Relaxed crystal structures

CeMgPd (P-62m), relaxed in r2SCAN+rVV10:
{"group": "P-62m", "cell": {"a": 7.653, "c": 4.069}, "sites": [["Ce", "3f", 0.4176, 0, 0], ["Mg", "3g", 0.7643, 0, 0.5], ["Pd", "1a", 0, 0, 0], ["Pd", "2d", "1/3", "2/3", 0.5]]}

Mg3Pd3Zn2 (Immm), relaxed in r2SCAN+rVV10:
{"group": "Immm", "cell": {"a": 3.51, "b": 4.105, "c": 16.837}, "sites": [["Mg", "2a", 0, 0, 0], ["Mg", "4j", 0.5, 0, 0.3752], ["Pd", "2c", 0.5, 0.5, 0], ["Pd", "4j", 0.5, 0, 0.1328], ["Zn", "4i", 0, 0, 0.2489]]}

Mg3Pd3Zn2 (R3m), relaxed in r2SCAN+rVV10:
{"group": "R3m", "cell": {"a": 4.399, "c": 21.795}, "sites": [["Zn", "3a", 0, 0, 0], ["Pd", "3a", 0, 0, 0.1223], ["Mg", "3a", 0, 0, 0.2488], ["Zn", "3a", 0, 0, 0.3719], ["Mg", "3a", 0, 0, 0.503], ["Pd", "3a", 0, 0, 0.6298], ["Mg", "3a", 0, 0, 0.7531], ["Pd", "3a", 0, 0, 0.8787]]}

Mg2Pd3Au (Cmmm), relaxed in r2SCAN+rVV10:
{"group": "Cmmm", "cell": {"a": 4.122, "b": 12.371, "c": 3.67}, "sites": [["Mg", "4i", 0, 0.3402, 0], ["Pd", "2c", 0.5, 0, 0.5], ["Pd", "4j", 0, 0.1711, 0.5], ["Au", "2a", 0, 0, 0]]}

Mg2Pd3Au (P21/m), relaxed in r2SCAN+rVV10:
{"group": "P2_1/m", "cell": {"a": 5.513, "b": 4.114, "c": 8.221, "beta": 91.87}, "sites": [["Mg", "2e", 0.3459, 0.25, 0.0936], ["Mg", "2e", 0.83, 0.25, 0.4014], ["Pd", "2e", 0.8505, 0.25, 0.0748], ["Pd", "2e", 0.3499, 0.25, 0.4241], ["Pd", "2e", 0.4204, 0.25, 0.7627], ["Au", "2e", 0.919, 0.25, 0.7386]]}

Mg3Pd4In2 (P-3m1), relaxed in r2SCAN+rVV10:
{"group": "P-3m1", "cell": {"a": 4.518, "c": 8.538}, "sites": [["Mg", "1a", 0, 0, 0], ["Mg", "2d", "1/3", "2/3", 0.4229], ["Pd", "2c", 0, 0, 0.3323], ["Pd", "2d", "1/3", "2/3", 0.1052], ["In", "2d", "1/3", "2/3", 0.7832]]}

Mg3Pd4In2 (R-3m), relaxed in r2SCAN+rVV10:
{"group": "R-3m", "cell": {"a": 4.461, "c": 27.277}, "sites": [["Mg", "3a", 0, 0, 0], ["Pd", "6c", 0, 0, 0.0974], ["In", "6c", 0, 0, 0.1981], ["Pd", "6c", 0, 0, 0.3002], ["Mg", "6c", 0, 0, 0.4006]]}

Mg3PdCu (Cmcm), relaxed in r2SCAN+rVV10:
{"group": "Cmcm", "cell": {"a": 4.466, "b": 16.709, "c": 4.466}, "sites": [["Mg", "4c", 0, 0.0656, 0.25], ["Mg", "4c", 0, 0.2497, 0.25], ["Mg", "4c", 0, 0.4332, 0.25], ["Pd", "4c", 0, 0.844, 0.25], ["Cu", "4c", 0, 0.6585, 0.25]]}

Mg3PdCu (P213), relaxed in r2SCAN+rVV10:
{"group": "P2_13", "cell": {"a": 6.947}, "sites": [["Mg", "12b", 0.1236, 0.2015, 0.4488], ["Pd", "4a", 0.0625, 0.0625, 0.0625], ["Cu", "4a", 0.6876, 0.6876, 0.6876]]}

Mg3PdCu (Cmcm), relaxed in PBEsol:
{"group": "Cmcm", "cell": {"a": 4.463, "b": 16.753, "c": 4.463}, "sites": [["Mg", "4c", 0, 0.0661, 0.25], ["Mg", "4c", 0, 0.2497, 0.25], ["Mg", "4c", 0, 0.4327, 0.25], ["Pd", "4c", 0, 0.8439, 0.25], ["Cu", "4c", 0, 0.6589, 0.25]]}
